Relaxed crystal structures

AlSBr (Pca21), relaxed in r2SCAN+rVV10:
{"group": "Pca2_1", "cell": {"a": 6.411, "b": 8.179, "c": 6.022}, "sites": [["Al", "4a", 0.0811, 0.1232, 0], ["S", "4a", 0.0811, 0.1095, 0.3804], ["Br", "4a", 0.0554, 0.6397, 0.384]]}

AlSeBr (Pca21), relaxed in r2SCAN+rVV10:
{"group": "Pca2_1", "cell": {"a": 6.651, "b": 7.968, "c": 6.308}, "sites": [["Al", "4a", 0.0799, 0.127, 0], ["Se", "4a", 0.0725, 0.1331, 0.386], ["Br", "4a", 0.0668, 0.6352, 0.3848]]}

CdAlBr4 (P-3), relaxed in r2SCAN+rVV10:
{"group": "P-3", "cell": {"a": 6.726, "c": 9.45}, "sites": [["Cd", "2c", 0, 0, 0.1389], ["Al", "2d", "1/3", "2/3", 0.2366], ["Br", "2d", "1/3", "2/3", -0.0033], ["Br", "6g", 0.3191, 0.3378, 0.3276]]}

CdAlBr4 (P-3), relaxed in LDA:
{"group": "P-3", "cell": {"a": 6.591, "c": 9.176}, "sites": [["Cd", "2c", 0, 0, 0.1406], ["Al", "2d", "1/3", "2/3", 0.2348], ["Br", "2d", "1/3", "2/3", -0.0107], ["Br", "6g", 0.3202, 0.3345, 0.3303]]}

AlTeBr (Pca21), relaxed in r2SCAN+rVV10:
{"group": "Pca2_1", "cell": {"a": 7.09, "b": 8.108, "c": 6.79}, "sites": [["Al", "4a", 0.0795, 0.1311, 0], ["Te", "4a", 0.0635, 0.1552, 0.3906], ["Br", "4a", 0.0694, 0.6397, 0.3849]]}

Al4Te3SBr4 (P1), relaxed in r2SCAN+rVV10:
{"group": "P1", "cell": {"a": 6.996, "b": 9.403, "c": 6.641, "alpha": 70.37, "beta": 90.07, "gamma": 68.75}, "sites": [["Al", "1a", 0.2265, 0.875, 0.0875], ["Al", "1a", 0.5989, 0.1371, 0.925], ["Al", "1a", 0.9207, 0.8741, 0.5517], ["Al", "1a", 0.2625, 0.1189, 0.4338], ["S", "1a", 0.2276, 0.8853, 0.4338], ["Te", "1a", 0.6115, 0.1471, 0.318], ["Te", "1a", 0.8856, 0.8524, 0.9572], ["Te", "1a", 0.2276, 0.1522, 0.8143], ["Br", "1a", 0.0141, 0.3545, 0.2054], ["Br", "1a", 0.913, 0.6359, 0.5498], ["Br", "1a", 0.6217, 0.3721, 0.7041], ["Br", "1a", 0.4829, 0.644, 0.088]]}

AlSeBr (Pmn21), relaxed in r2SCAN+rVV10:
{"group": "Pmn2_1", "cell": {"a": 3.827, "b": 7.859, "c": 5.5}, "sites": [["Al", "2a", 0, 0.1272, 0], ["Se", "2a", 0, 0.864, 0.7717], ["Br", "2a", 0, 0.3663, 0.7746]]}

AlBr3 (C2/m), relaxed in r2SCAN:
{"group": "C2/m", "cell": {"a": 6.382, "b": 11.05, "c": 6.793, "beta": 107.56}, "sites": [["Al", "4g", 0, 0.1666, 0], ["Br", "4i", 0.2133, 0, 0.2228], ["Br", "8j", 0.2499, 0.3213, 0.2217]]}

BiAlBr6 (R3), relaxed in r2SCAN+rVV10:
{"group": "R3", "cell": {"a": 6.828, "c": 18.465}, "sites": [["Al", "3a", 0, 0, 0.3333], ["Bi", "3a", 0, 0, 0.6638], ["Br", "9b", 0.3406, 0.3745, 0.082], ["Br", "9b", 0.6374, 0.6831, 0.9195]]}

ScAlBr6 (C2), relaxed in r2SCAN:
{"group": "C2", "cell": {"a": 6.585, "b": 11.401, "c": 6.837, "beta": 108.18}, "sites": [["Al", "2a", 0, 0.3333, 0], ["Sc", "2a", 0, 0.6664, 0], ["Br", "4c", 0.2399, 0.1823, 0.2269], ["Br", "4c", 0.7158, 0.992, 0.2281], ["Br", "4c", 0.2636, 0.8256, 0.2256]]}

AlSeBr (P21/c), relaxed in r2SCAN+rVV10:
{"group": "P2_1/c", "cell": {"a": 7.809, "b": 6.74, "c": 7.315, "beta": 120.26}, "sites": [["Al", "4e", 0.0668, 0.1901, 0.1539], ["Se", "4e", 0.8571, 0.1605, 0.7696], ["Br", "4e", 0.3521, 0.3528, 0.2406]]}
